Relaxed point defects in YAg7Al5 (Imm2)

Each is one defect in a periodic cell, named by the atoms that it adds and removes. Nearby atoms may have rearranged, and its site needn't be the most stable one. Unless it was free, the lattice is the bulk crystal's, which may come from another functional.

One Al vacancy (Ag28Al19Y4), relaxed in r2SCAN:
51
Lattice="5.3543 0 -9.1291 0 0 18.2581 -10.7086 -9.2633 9.1291" pbc="T T T"
Ag 2.673 -1.439 -4.604
Al 1.322 -2.404 -2.261
Ag 2.677 0 -2.034
Ag 0 -3.185 -0.023
Ag 2.667 -1.93 0.047
Ag -2.664 -4.632 1.397
Al 2.677 0 2.033
Al -4.021 -6.899 2.296
Al -1.336 -2.363 2.314
Al 1.336 -2.363 2.314
Ag 0 -0.011 3.062
Ag 2.681 -1.439 4.525
Ag -5.354 -6.604 4.621
Y -2.685 -4.632 4.577
Ag 0 -2.713 4.625
Ag -5.354 -9.252 5.968
Al -6.676 -6.859 6.868
Al -4.033 -6.859 6.868
Al -1.359 -2.271 6.859
Al 1.359 -2.271 6.859
Ag 2.677 0 7.095
Ag -2.594 -4.632 7.665
Ag -5.354 -6.079 9.106
Ag 0 -3.193 9.082
Y 0 -0.008 9.113
Ag -8.021 -7.333 9.176
Ag 2.688 -1.93 9.176
Ag -2.69 -4.632 10.526
Al 2.677 0 11.162
Al -6.69 -6.9 11.443
Al -4.019 -6.9 11.443
Al -1.334 -2.365 11.425
Al 1.334 -2.365 11.425
Ag -5.354 -4.632 11.68
Ag -5.354 -9.253 12.191
Ag -8.035 -7.824 13.654
Y -2.669 -4.632 13.706
Ag -5.354 -6.55 13.754
Ag 0 -2.66 13.75
Ag 0 -0.012 15.097
Al -5.354 -4.632 15.723
Al -6.713 -6.992 15.988
Al -3.996 -6.992 15.988
Al -1.322 -2.404 15.997
Ag -2.76 -4.632 16.794
Y -5.354 -9.255 18.242
Ag -5.354 -6.07 18.212
Ag -8.042 -7.333 18.305
Al -6.688 -6.899 20.554
Ag -5.354 -4.632 20.829
Ag -8.028 -7.824 22.783
